Relaxed structures from a DFT study of these cases:
- a 2-atom Mo cluster on bare AlN(10-10)
- a single Mo adatom on bare AlN(10-10)
- a 3-atom Mo cluster on bare AlN(10-10)
- a 4-atom Mo cluster on bare AlN(10-10)
- a 5-atom Mo cluster on bare AlN(10-10)
- a 6-atom Mo cluster on bare AlN(10-10)

They can include metastable forms and reference structures, such as a clean host or a free molecule. Learned potentials proposed many of the starting structures, and made any amorphous part.

A slab (Al48MoN48, net moment 4 μB), relaxed in r2SCAN+rVV10 with the first 48 atoms held:
97
Lattice="10.556 0 0 -4.6852 8.7729 0 0 0 27.4" pbc="T T F"
N 8.3 0.931 2
N 0.482 2.393 2
N 3.22 3.856 2
N 5.958 5.318 2
N -1.861 6.78 2
N 0.877 8.242 2
Al 1.306 0.851 2.201
Al 4.044 2.313 2.201
Al 6.782 3.775 2.201
Al -1.037 5.237 2.201
Al 1.701 6.699 2.201
Al 4.439 8.161 2.201
Al 6.656 0.716 2.763
N 3.024 0.928 2.84
Al -1.162 2.178 2.763
N 5.762 2.39 2.84
Al 1.576 3.64 2.763
N -2.057 3.853 2.84
Al 4.313 5.102 2.763
N 0.681 5.315 2.84
Al -3.505 6.564 2.763
N 3.419 6.777 2.84
Al -0.767 8.026 2.763
N -4.399 8.239 2.84
N 6.92 0.221 4.64
N -0.898 1.683 4.64
N 1.84 3.146 4.64
N 4.577 4.608 4.64
N -3.241 6.07 4.64
N -0.503 7.532 4.64
Al -0.01 0.019 4.68
Al 2.728 1.482 4.68
Al 5.466 2.944 4.68
Al -2.352 4.406 4.68
Al 0.386 5.868 4.68
Al 3.124 7.33 4.68
Al 5.277 0.003 5.512
N 1.644 0.218 5.535
Al 8.015 1.465 5.512
N 4.381 1.681 5.535
Al 0.197 2.927 5.512
N 7.119 3.143 5.535
Al 2.935 4.389 5.512
N -0.699 4.605 5.535
Al 5.672 5.852 5.512
N 2.039 6.067 5.535
Al -2.146 7.314 5.512
N 4.776 7.529 5.535
Al 1.368 0.739 7.346
N 8.291 0.949 7.315
Al 4.106 2.194 7.344
N 0.465 2.414 7.326
Al 6.843 3.661 7.337
N 3.208 3.871 7.326
Al -0.972 5.119 7.344
N 5.947 5.337 7.323
Al 1.759 6.586 7.346
N -1.867 6.798 7.326
Al 4.499 8.048 7.344
N 0.87 8.268 7.326
Al 6.656 0.749 8.198
N 3.013 0.955 8.224
Al 9.366 2.196 8.199
N 5.757 2.417 8.217
Al 1.552 3.671 8.185
N 8.48 3.871 8.216
Al 4.29 5.142 8.173
N 0.665 5.339 8.223
Al -3.525 6.605 8.173
N 3.404 6.801 8.212
Al -0.779 8.063 8.185
N -4.411 8.265 8.212
N 6.941 0.204 10.009
N 9.66 1.657 10.009
N 1.845 3.119 10.032
Al -2.313 4.387 10.05
N 4.589 4.582 10.012
N -3.226 6.046 10.012
N -0.485 7.513 10.032
Al 2.747 1.447 10.103
Al 5.46 2.901 10.05
Al 0.404 5.833 10.103
Al 3.134 7.3 10.088
Al -4.675 8.766 10.088
Al 5.24 0.118 10.676
Al 0.121 3.022 10.676
Al 2.871 4.505 10.659
Al 5.61 5.969 10.659
Al -2.206 7.432 10.658
N 7.122 3.139 10.85
N 4.785 7.512 10.841
N 1.654 0.199 10.861
Al 8.027 1.442 10.909
N 4.401 1.665 10.865
N -0.697 4.579 10.865
N 2.05 6.047 10.861
Mo 7.223 2.959 12.866

A slab (Al48MoN48, net moment 2 μB), relaxed in r2SCAN+rVV10 with the first 48 atoms held:
97
Lattice="10.556 0 0 -4.6852 8.7729 0 0 0 27.4" pbc="T T F"
N 8.3 0.931 2
N 0.482 2.393 2
N 3.22 3.856 2
N 5.958 5.318 2
N -1.861 6.78 2
N 0.877 8.242 2
Al 1.306 0.851 2.201
Al 4.044 2.313 2.201
Al 6.782 3.775 2.201
Al -1.037 5.237 2.201
Al 1.701 6.699 2.201
Al 4.439 8.161 2.201
Al 6.656 0.716 2.763
N 3.024 0.928 2.84
Al -1.162 2.178 2.763
N 5.762 2.39 2.84
Al 1.576 3.64 2.763
N -2.057 3.853 2.84
Al 4.313 5.102 2.763
N 0.681 5.315 2.84
Al -3.505 6.564 2.763
N 3.419 6.777 2.84
Al -0.767 8.026 2.763
N -4.399 8.239 2.84
N 6.92 0.221 4.64
N -0.898 1.683 4.64
N 1.84 3.146 4.64
N 4.577 4.608 4.64
N -3.241 6.07 4.64
N -0.503 7.532 4.64
Al -0.01 0.019 4.68
Al 2.728 1.482 4.68
Al 5.466 2.944 4.68
Al -2.352 4.406 4.68
Al 0.386 5.868 4.68
Al 3.124 7.33 4.68
Al 5.277 0.003 5.512
N 1.644 0.218 5.535
Al 8.015 1.465 5.512
N 4.381 1.681 5.535
Al 0.197 2.927 5.512
N 7.119 3.143 5.535
Al 2.935 4.389 5.512
N -0.699 4.605 5.535
Al 5.672 5.852 5.512
N 2.039 6.067 5.535
Al -2.146 7.314 5.512
N 4.776 7.529 5.535
Al 1.372 0.746 7.343
N 8.283 0.947 7.308
N 0.478 2.417 7.308
Al 6.831 3.655 7.324
N 3.199 3.872 7.341
Al -0.964 5.13 7.324
N 5.939 5.331 7.321
N -1.862 6.803 7.321
Al 4.489 8.048 7.343
N 0.875 8.269 7.34
Al 4.114 2.2 7.362
Al 1.756 6.578 7.362
Al -3.534 6.62 8.139
Al 6.666 0.754 8.223
N 3.017 0.958 8.232
Al -1.171 2.193 8.172
Al 1.537 3.654 8.222
N -2.067 3.872 8.156
Al 4.287 5.133 8.19
N 3.398 6.799 8.232
Al -0.778 8.066 8.19
N -4.412 8.262 8.185
N 5.77 2.427 8.255
N 0.646 5.328 8.255
N -0.876 1.642 9.916
Al -2.358 4.418 9.903
N 4.599 4.574 10.044
N -3.241 6.069 9.966
N -0.487 7.496 10.043
N 6.948 0.225 10.064
Al 2.751 1.467 10.114
Al 5.52 2.908 10.127
N 1.819 3.124 10.064
Al 0.386 5.804 10.127
Al 3.122 7.302 10.113
Al -4.682 8.769 10.052
Al 5.606 5.987 10.641
Al -2.22 7.443 10.641
Al 5.231 0.116 10.682
Al 2.868 4.49 10.682
N 1.645 0.208 10.841
N 4.783 7.523 10.842
Al 8.098 1.479 10.898
N 4.412 1.669 10.88
Al 0.135 2.869 10.896
N 7.216 3.181 10.897
N -0.786 4.549 10.898
N 2.033 6.034 10.88
Mo 8.661 3.543 12.392

A slab (Al48MoN48, net moment 4 μB), relaxed in r2SCAN+rVV10 with the first 48 atoms held:
97
Lattice="10.556 0 0 -4.6852 8.7729 0 0 0 27.4" pbc="T T F"
N 8.3 0.931 2
N 0.482 2.393 2
N 3.22 3.856 2
N 5.958 5.318 2
N -1.861 6.78 2
N 0.877 8.242 2
Al 1.306 0.851 2.201
Al 4.044 2.313 2.201
Al 6.782 3.775 2.201
Al -1.037 5.237 2.201
Al 1.701 6.699 2.201
Al 4.439 8.161 2.201
Al 6.656 0.716 2.763
N 3.024 0.928 2.84
Al -1.162 2.178 2.763
N 5.762 2.39 2.84
Al 1.576 3.64 2.763
N -2.057 3.853 2.84
Al 4.313 5.102 2.763
N 0.681 5.315 2.84
Al -3.505 6.564 2.763
N 3.419 6.777 2.84
Al -0.767 8.026 2.763
N -4.399 8.239 2.84
N 6.92 0.221 4.64
N -0.898 1.683 4.64
N 1.84 3.146 4.64
N 4.577 4.608 4.64
N -3.241 6.07 4.64
N -0.503 7.532 4.64
Al -0.01 0.019 4.68
Al 2.728 1.482 4.68
Al 5.466 2.944 4.68
Al -2.352 4.406 4.68
Al 0.386 5.868 4.68
Al 3.124 7.33 4.68
Al 5.277 0.003 5.512
N 1.644 0.218 5.535
Al 8.015 1.465 5.512
N 4.381 1.681 5.535
Al 0.197 2.927 5.512
N 7.119 3.143 5.535
Al 2.935 4.389 5.512
N -0.699 4.605 5.535
Al 5.672 5.852 5.512
N 2.039 6.067 5.535
Al -2.146 7.314 5.512
N 4.776 7.529 5.535
Al 1.372 0.733 7.348
N 8.291 0.949 7.321
Al 4.107 2.201 7.346
N 0.478 2.414 7.325
Al 6.839 3.667 7.337
N 3.218 3.88 7.324
Al -0.979 5.123 7.345
N 5.947 5.336 7.314
Al 1.762 6.579 7.348
N -1.88 6.795 7.324
Al 4.502 8.043 7.345
N 0.862 8.257 7.325
Al 6.643 0.736 8.172
N 3.018 0.955 8.223
Al -1.172 2.2 8.172
N 5.766 2.411 8.226
Al 1.568 3.677 8.181
N 8.48 3.86 8.226
Al 4.307 5.156 8.198
N 0.662 5.335 8.223
Al 7.01 6.599 8.198
N 3.401 6.81 8.214
Al -0.793 8.053 8.181
N -4.416 8.272 8.214
N 6.932 0.196 10.016
N -0.884 1.659 10.016
N 1.859 3.123 10.026
N 4.592 4.596 9.996
N 7.316 6.051 9.996
N -0.495 7.503 10.026
Al 2.747 1.444 10.103
Al 5.434 2.922 10.05
Al -2.316 4.42 10.05
Al 0.406 5.832 10.102
Al 3.17 7.277 10.098
Al 5.879 8.725 10.098
Al 5.216 0.107 10.656
Al 7.987 1.517 10.675
Al 0.145 3.036 10.656
Al 2.893 4.511 10.661
Al -2.224 7.416 10.661
N 1.655 0.2 10.86
N 4.405 1.661 10.87
N 7.136 3.111 10.914
N -0.696 4.574 10.87
N 2.048 6.047 10.86
N 4.791 7.501 10.863
Al 5.647 5.899 10.964
Mo 6.659 4.005 12.699

A slab (Al48MoN48, net moment 2 μB), relaxed in PBEsol with the first 48 atoms held:
97
Lattice="10.556 0 0 -4.6852 8.7729 0 0 0 27.4" pbc="T T F"
N 8.3 0.931 2
N 0.482 2.393 2
N 3.22 3.856 2
N 5.958 5.318 2
N -1.861 6.78 2
N 0.877 8.242 2
Al 1.306 0.851 2.201
Al 4.044 2.313 2.201
Al 6.782 3.775 2.201
Al -1.037 5.237 2.201
Al 1.701 6.699 2.201
Al 4.439 8.161 2.201
Al 6.656 0.716 2.763
N 3.024 0.928 2.84
Al -1.162 2.178 2.763
N 5.762 2.39 2.84
Al 1.576 3.64 2.763
N -2.057 3.853 2.84
Al 4.313 5.102 2.763
N 0.681 5.315 2.84
Al -3.505 6.564 2.763
N 3.419 6.777 2.84
Al -0.767 8.026 2.763
N -4.399 8.239 2.84
N 6.92 0.221 4.64
N -0.898 1.683 4.64
N 1.84 3.146 4.64
N 4.577 4.608 4.64
N -3.241 6.07 4.64
N -0.503 7.532 4.64
Al -0.01 0.019 4.68
Al 2.728 1.482 4.68
Al 5.466 2.944 4.68
Al -2.352 4.406 4.68
Al 0.386 5.868 4.68
Al 3.124 7.33 4.68
Al 5.277 0.003 5.512
N 1.644 0.218 5.535
Al 8.015 1.465 5.512
N 4.381 1.681 5.535
Al 0.197 2.927 5.512
N 7.119 3.143 5.535
Al 2.935 4.389 5.512
N -0.699 4.605 5.535
Al 5.672 5.852 5.512
N 2.039 6.067 5.535
Al -2.146 7.314 5.512
N 4.776 7.529 5.535
Al 1.373 0.746 7.348
N 8.281 0.948 7.309
N 0.479 2.419 7.309
Al 6.83 3.654 7.33
N 3.197 3.872 7.347
Al -0.963 5.13 7.33
N 5.937 5.331 7.324
N -1.86 6.804 7.325
Al 4.488 8.047 7.348
N 0.876 8.271 7.347
Al 4.116 2.199 7.37
Al 1.755 6.576 7.369
Al -3.534 6.619 8.146
Al 6.669 0.754 8.239
N 3.015 0.961 8.248
Al -1.169 2.191 8.176
Al 1.537 3.65 8.239
N -2.067 3.872 8.169
Al 4.287 5.132 8.204
N 3.397 6.802 8.248
Al -0.777 8.065 8.204
N -4.412 8.263 8.193
N 5.771 2.428 8.272
N 0.645 5.328 8.271
N -0.872 1.635 9.912
Al -2.362 4.425 9.917
N -3.244 6.075 9.973
N 6.954 0.232 10.085
Al 2.752 1.467 10.132
Al 5.523 2.902 10.144
N 1.811 3.123 10.085
N 4.6 4.571 10.058
Al 0.388 5.798 10.144
Al 3.123 7.302 10.132
N -0.485 7.493 10.058
Al -4.678 8.762 10.06
Al 5.231 0.117 10.699
Al 2.866 4.491 10.699
Al 5.604 5.987 10.661
Al -2.221 7.446 10.661
N 1.64 0.215 10.878
Al 8.122 1.477 10.928
N 4.409 1.673 10.916
Al 0.127 2.846 10.928
N 7.212 3.192 10.943
N -0.791 4.555 10.942
N 2.03 6.04 10.916
N 4.781 7.531 10.878
Mo -1.889 3.538 12.361

A slab (Al48MoN48, net moment 2 μB), relaxed in rev-vdW-DF2 with the first 48 atoms held:
97
Lattice="10.556 0 0 -4.6852 8.7729 0 0 0 27.4" pbc="T T F"
N 8.3 0.931 2
N 0.482 2.393 2
N 3.22 3.856 2
N 5.958 5.318 2
N -1.861 6.78 2
N 0.877 8.242 2
Al 1.306 0.851 2.201
Al 4.044 2.313 2.201
Al 6.782 3.775 2.201
Al -1.037 5.237 2.201
Al 1.701 6.699 2.201
Al 4.439 8.161 2.201
Al 6.656 0.716 2.763
N 3.024 0.928 2.84
Al -1.162 2.178 2.763
N 5.762 2.39 2.84
Al 1.576 3.64 2.763
N -2.057 3.853 2.84
Al 4.313 5.102 2.763
N 0.681 5.315 2.84
Al -3.505 6.564 2.763
N 3.419 6.777 2.84
Al -0.767 8.026 2.763
N -4.399 8.239 2.84
N 6.92 0.221 4.64
N -0.898 1.683 4.64
N 1.84 3.146 4.64
N 4.577 4.608 4.64
N -3.241 6.07 4.64
N -0.503 7.532 4.64
Al -0.01 0.019 4.68
Al 2.728 1.482 4.68
Al 5.466 2.944 4.68
Al -2.352 4.406 4.68
Al 0.386 5.868 4.68
Al 3.124 7.33 4.68
Al 5.277 0.003 5.512
N 1.644 0.218 5.535
Al 8.015 1.465 5.512
N 4.381 1.681 5.535
Al 0.197 2.927 5.512
N 7.119 3.143 5.535
Al 2.935 4.389 5.512
N -0.699 4.605 5.535
Al 5.672 5.852 5.512
N 2.039 6.067 5.535
Al -2.146 7.314 5.512
N 4.776 7.529 5.535
N 8.281 0.948 7.316
N 0.479 2.419 7.316
Al 6.831 3.653 7.337
Al -0.963 5.128 7.337
N 5.938 5.331 7.33
N -1.861 6.804 7.33
Al 1.374 0.745 7.354
Al 4.116 2.199 7.376
N 3.198 3.873 7.352
Al 1.756 6.576 7.375
Al 4.489 8.046 7.354
N 0.875 8.27 7.352
Al 6.667 0.752 8.249
Al -1.168 2.189 8.192
Al 1.539 3.651 8.249
N -2.067 3.872 8.182
Al 4.288 5.132 8.216
Al -3.534 6.618 8.161
Al -0.777 8.064 8.216
N -4.412 8.263 8.207
N 3.015 0.961 8.26
N 5.77 2.428 8.284
N 0.645 5.329 8.284
N 3.396 6.802 8.26
N -0.874 1.638 9.937
Al -2.359 4.419 9.935
N -3.242 6.071 9.992
N 6.953 0.23 10.1
N 1.814 3.123 10.1
N 4.599 4.571 10.075
N -0.485 7.493 10.075
Al -4.679 8.763 10.079
Al 2.752 1.466 10.15
Al 5.522 2.904 10.163
Al 0.388 5.799 10.163
Al 3.123 7.301 10.15
Al 5.235 0.11 10.737
Al 2.869 4.484 10.736
Al 5.61 5.979 10.698
Al -2.217 7.437 10.698
N 1.643 0.21 10.893
N 4.411 1.67 10.934
N 2.031 6.036 10.934
N 4.784 7.525 10.893
Al 8.115 1.476 10.955
Al 0.132 2.851 10.954
N 7.214 3.189 10.955
N -0.79 4.552 10.955
Mo -1.886 3.531 12.415

A slab (Al48Mo2N48), relaxed in r2SCAN+rVV10 with the first 48 atoms held:
98
Lattice="10.556 0 0 -4.6852 8.7729 0 0 0 27.4" pbc="T T F"
N 8.3 0.931 2
N 0.482 2.393 2
N 3.22 3.856 2
N 5.958 5.318 2
N -1.861 6.78 2
N 0.877 8.242 2
Al 1.306 0.851 2.201
Al 4.044 2.313 2.201
Al 6.782 3.775 2.201
Al -1.037 5.237 2.201
Al 1.701 6.699 2.201
Al 4.439 8.161 2.201
Al 6.656 0.716 2.763
N 3.024 0.928 2.84
Al -1.162 2.178 2.763
N 5.762 2.39 2.84
Al 1.576 3.64 2.763
N -2.057 3.853 2.84
Al 4.313 5.102 2.763
N 0.681 5.315 2.84
Al -3.505 6.564 2.763
N 3.419 6.777 2.84
Al -0.767 8.026 2.763
N -4.399 8.239 2.84
N 6.92 0.221 4.64
N -0.898 1.683 4.64
N 1.84 3.146 4.64
N 4.577 4.608 4.64
N -3.241 6.07 4.64
N -0.503 7.532 4.64
Al -0.01 0.019 4.68
Al 2.728 1.482 4.68
Al 5.466 2.944 4.68
Al -2.352 4.406 4.68
Al 0.386 5.868 4.68
Al 3.124 7.33 4.68
Al 5.277 0.003 5.512
N 1.644 0.218 5.535
Al 8.015 1.465 5.512
N 4.381 1.681 5.535
Al 0.197 2.927 5.512
N 7.119 3.143 5.535
Al 2.935 4.389 5.512
N -0.699 4.605 5.535
Al 5.672 5.852 5.512
N 2.039 6.067 5.535
Al -2.146 7.314 5.512
N 4.776 7.529 5.535
Al 1.364 0.729 7.346
N 8.276 0.945 7.329
Al 4.113 2.197 7.346
N 0.465 2.407 7.321
N 3.218 3.878 7.321
Al -0.981 5.132 7.333
N 5.959 5.346 7.329
Al 1.758 6.595 7.333
N -1.867 6.801 7.309
N 0.863 8.26 7.309
Al 6.848 3.663 7.352
Al 4.494 8.043 7.353
Al 6.609 0.742 8.207
N 3 0.972 8.201
Al 9.373 2.195 8.179
N 5.752 2.426 8.224
Al 1.572 3.646 8.161
N -2.047 3.879 8.243
Al 4.311 5.129 8.179
N 0.681 5.315 8.21
Al -3.5 6.617 8.207
N 3.391 6.784 8.243
Al -0.799 8.086 8.187
N 6.133 8.266 8.224
N -0.503 7.533 9.933
N 6.917 0.197 10.016
N 9.668 1.657 10.028
N 1.86 3.107 10.003
N 4.593 4.586 10.029
Al 0.372 5.893 9.978
N -3.219 6.059 10.017
Al 2.777 1.389 10.093
Al 5.483 2.874 10.11
Al 8.175 4.384 10.082
Al 3.156 7.341 10.083
Al -4.645 8.738 10.111
Al 7.939 1.561 10.658
Al 0.182 2.97 10.673
Al 2.907 4.425 10.674
Al 5.634 5.969 10.659
Al 5.216 0.022 10.938
N 1.664 0.185 10.869
N 4.396 1.647 10.869
N 7.141 3.122 10.879
N -0.65 4.577 10.917
N 2.035 6.01 10.917
Al -2.125 7.373 10.941
N 4.78 7.501 10.881
Mo -0.744 5.684 12.64
Mo 1.158 6.704 12.639

A slab (Al48Mo2N48), relaxed in r2SCAN+rVV10 with the first 48 atoms held:
98
Lattice="10.556 0 0 -4.6852 8.7729 0 0 0 27.4" pbc="T T F"
N 8.3 0.931 2
N 0.482 2.393 2
N 3.22 3.856 2
N 5.958 5.318 2
N -1.861 6.78 2
N 0.877 8.242 2
Al 1.306 0.851 2.201
Al 4.044 2.313 2.201
Al 6.782 3.775 2.201
Al -1.037 5.237 2.201
Al 1.701 6.699 2.201
Al 4.439 8.161 2.201
Al 6.656 0.716 2.763
N 3.024 0.928 2.84
Al -1.162 2.178 2.763
N 5.762 2.39 2.84
Al 1.576 3.64 2.763
N -2.057 3.853 2.84
Al 4.313 5.102 2.763
N 0.681 5.315 2.84
Al -3.505 6.564 2.763
N 3.419 6.777 2.84
Al -0.767 8.026 2.763
N -4.399 8.239 2.84
N 6.92 0.221 4.64
N -0.898 1.683 4.64
N 1.84 3.146 4.64
N 4.577 4.608 4.64
N -3.241 6.07 4.64
N -0.503 7.532 4.64
Al -0.01 0.019 4.68
Al 2.728 1.482 4.68
Al 5.466 2.944 4.68
Al -2.352 4.406 4.68
Al 0.386 5.868 4.68
Al 3.124 7.33 4.68
Al 5.277 0.003 5.512
N 1.644 0.218 5.535
Al 8.015 1.465 5.512
N 4.381 1.681 5.535
Al 0.197 2.927 5.512
N 7.119 3.143 5.535
Al 2.935 4.389 5.512
N -0.699 4.605 5.535
Al 5.672 5.852 5.512
N 2.039 6.067 5.535
Al -2.146 7.314 5.512
N 4.776 7.529 5.535
N 8.308 0.953 7.319
Al 4.087 2.201 7.321
N 0.485 2.424 7.34
Al 6.85 3.677 7.321
N 3.208 3.877 7.314
N 5.946 5.34 7.314
Al 1.755 6.573 7.345
N -1.888 6.795 7.34
Al 4.514 8.047 7.345
N 0.854 8.248 7.319
Al 1.374 0.738 7.361
Al -0.982 5.118 7.361
Al 6.657 0.713 8.143
N 5.769 2.377 8.137
Al -1.169 2.216 8.187
Al 1.58 3.689 8.224
N 8.466 3.87 8.25
Al 4.282 5.16 8.175
N 0.659 5.339 8.231
Al 7.008 6.588 8.224
N 3.395 6.821 8.198
Al -0.795 8.053 8.188
N -4.408 8.271 8.232
N 3.028 0.966 8.25
Al 5.48 2.92 9.876
N 4.596 4.572 9.923
N 6.928 0.207 9.995
N -0.89 1.674 10.037
N -0.5 7.52 10.038
Al 2.739 1.476 10.13
N 1.875 3.149 10.067
Al 8.203 4.394 10.13
Al 0.415 5.828 10.113
N 7.292 6.042 10.067
Al 3.15 7.28 10.076
Al 5.878 8.746 10.113
Al 5.227 0.114 10.649
Al 7.951 1.568 10.649
Al 0.152 3.054 10.681
Al -2.226 7.421 10.682
N 2.057 6.056 10.847
N 4.775 7.508 10.847
N 1.661 0.21 10.878
N 4.447 1.716 10.908
N 7.054 3.108 10.908
Al 2.952 4.489 10.88
N -0.702 4.585 10.879
Al 5.579 5.892 10.881
Mo 5.242 3.361 12.483
Mo 4.349 5.036 13.361

A slab (Al48Mo2N48), relaxed in r2SCAN+rVV10 with the first 48 atoms held:
98
Lattice="10.556 0 0 -4.6852 8.7729 0 0 0 27.4" pbc="T T F"
N 8.3 0.931 2
N 0.482 2.393 2
N 3.22 3.856 2
N 5.958 5.318 2
N -1.861 6.78 2
N 0.877 8.242 2
Al 1.306 0.851 2.201
Al 4.044 2.313 2.201
Al 6.782 3.775 2.201
Al -1.037 5.237 2.201
Al 1.701 6.699 2.201
Al 4.439 8.161 2.201
Al 6.656 0.716 2.763
N 3.024 0.928 2.84
Al -1.162 2.178 2.763
N 5.762 2.39 2.84
Al 1.576 3.64 2.763
N -2.057 3.853 2.84
Al 4.313 5.102 2.763
N 0.681 5.315 2.84
Al -3.505 6.564 2.763
N 3.419 6.777 2.84
Al -0.767 8.026 2.763
N -4.399 8.239 2.84
N 6.92 0.221 4.64
N -0.898 1.683 4.64
N 1.84 3.146 4.64
N 4.577 4.608 4.64
N -3.241 6.07 4.64
N -0.503 7.532 4.64
Al -0.01 0.019 4.68
Al 2.728 1.482 4.68
Al 5.466 2.944 4.68
Al -2.352 4.406 4.68
Al 0.386 5.868 4.68
Al 3.124 7.33 4.68
Al 5.277 0.003 5.512
N 1.644 0.218 5.535
Al 8.015 1.465 5.512
N 4.381 1.681 5.535
Al 0.197 2.927 5.512
N 7.119 3.143 5.535
Al 2.935 4.389 5.512
N -0.699 4.605 5.535
Al 5.672 5.852 5.512
N 2.039 6.067 5.535
Al -2.146 7.314 5.512
N 4.776 7.529 5.535
N 8.288 0.953 7.319
Al 4.099 2.19 7.347
N 0.461 2.41 7.339
Al 6.853 3.661 7.347
N 3.2 3.863 7.32
N 5.962 5.338 7.32
Al 1.744 6.586 7.317
N -1.863 6.806 7.339
Al 4.51 8.062 7.318
N 0.866 8.265 7.32
Al 1.363 0.732 7.36
Al -0.969 5.124 7.359
N 3.423 6.768 8.124
Al 6.622 0.78 8.177
N 3.003 0.955 8.23
Al 9.358 2.207 8.215
N 5.737 2.435 8.207
Al 1.556 3.668 8.193
N -2.067 3.884 8.229
Al 4.314 5.1 8.155
N 0.684 5.349 8.243
Al -3.517 6.596 8.193
Al -0.772 8.073 8.215
N 6.127 8.255 8.243
Al 3.132 7.314 9.856
N 6.933 0.197 9.95
N 1.856 3.135 10.048
N 4.592 4.579 10.004
N 7.315 6.05 10.048
Al 2.758 1.438 10.116
N 9.653 1.656 10.053
Al 5.498 2.885 10.096
Al 8.223 4.356 10.115
Al 0.402 5.855 10.117
N -0.477 7.521 10.052
Al 5.863 8.771 10.117
Al 0.129 3.034 10.683
Al 2.902 4.496 10.686
Al 5.602 5.938 10.686
Al -2.197 7.429 10.683
Al 5.273 0.088 10.836
Al 7.947 1.516 10.836
N 1.639 0.192 10.872
N 4.403 1.648 10.851
N 7.135 3.107 10.853
N -0.675 4.593 10.872
N 2.114 6.103 10.859
N 4.705 7.486 10.861
Mo 3.01 7.537 12.477
Mo 3.401 6.783 14.341

A slab (Al48Mo2N48), relaxed in PBEsol with the first 48 atoms held:
98
Lattice="10.556 0 0 -4.6852 8.7729 0 0 0 27.4" pbc="T T F"
N 8.3 0.931 2
N 0.482 2.393 2
N 3.22 3.856 2
N 5.958 5.318 2
N -1.861 6.78 2
N 0.877 8.242 2
Al 1.306 0.851 2.201
Al 4.044 2.313 2.201
Al 6.782 3.775 2.201
Al -1.037 5.237 2.201
Al 1.701 6.699 2.201
Al 4.439 8.161 2.201
Al 6.656 0.716 2.763
N 3.024 0.928 2.84
Al -1.162 2.178 2.763
N 5.762 2.39 2.84
Al 1.576 3.64 2.763
N -2.057 3.853 2.84
Al 4.313 5.102 2.763
N 0.681 5.315 2.84
Al -3.505 6.564 2.763
N 3.419 6.777 2.84
Al -0.767 8.026 2.763
N -4.399 8.239 2.84
N 6.92 0.221 4.64
N -0.898 1.683 4.64
N 1.84 3.146 4.64
N 4.577 4.608 4.64
N -3.241 6.07 4.64
N -0.503 7.532 4.64
Al -0.01 0.019 4.68
Al 2.728 1.482 4.68
Al 5.466 2.944 4.68
Al -2.352 4.406 4.68
Al 0.386 5.868 4.68
Al 3.124 7.33 4.68
Al 5.277 0.003 5.512
N 1.644 0.218 5.535
Al 8.015 1.465 5.512
N 4.381 1.681 5.535
Al 0.197 2.927 5.512
N 7.119 3.143 5.535
Al 2.935 4.389 5.512
N -0.699 4.605 5.535
Al 5.672 5.852 5.512
N 2.039 6.067 5.535
Al -2.146 7.314 5.512
N 4.776 7.529 5.535
N 8.274 0.946 7.335
N 0.463 2.408 7.324
N 3.219 3.88 7.325
Al -0.98 5.13 7.34
N 5.96 5.348 7.335
Al 1.758 6.592 7.34
N -1.868 6.801 7.312
N 0.863 8.26 7.312
Al 1.362 0.729 7.35
Al 4.114 2.199 7.35
Al 6.851 3.663 7.36
Al 4.493 8.041 7.36
Al 6.609 0.739 8.219
N 2.998 0.976 8.209
Al 9.374 2.193 8.193
N 5.752 2.427 8.238
Al 1.574 3.644 8.173
Al 4.312 5.127 8.193
N 0.681 5.316 8.226
Al -3.498 6.616 8.219
Al -0.8 8.088 8.189
N 6.131 8.267 8.239
N -2.046 3.881 8.262
N 3.389 6.784 8.262
N -0.509 7.542 9.937
N 6.912 0.194 10.033
N 9.668 1.652 10.043
N 1.866 3.096 10.011
N 4.597 4.582 10.043
Al 0.369 5.899 9.997
N -3.213 6.061 10.033
Al 2.783 1.379 10.105
Al 5.487 2.868 10.126
Al 8.179 4.382 10.107
Al 3.158 7.338 10.107
Al -4.643 8.733 10.127
Al 7.937 1.561 10.674
Al 0.193 2.956 10.701
Al 2.913 4.409 10.701
Al 5.636 5.969 10.674
N 1.662 0.189 10.906
N 4.395 1.65 10.906
N 7.138 3.127 10.917
N 4.779 7.504 10.917
Al 5.213 0.013 10.962
N -0.642 4.573 10.954
N 2.033 6.001 10.954
Al -2.117 7.37 10.963
Mo -0.708 5.689 12.638
Mo 1.142 6.681 12.635
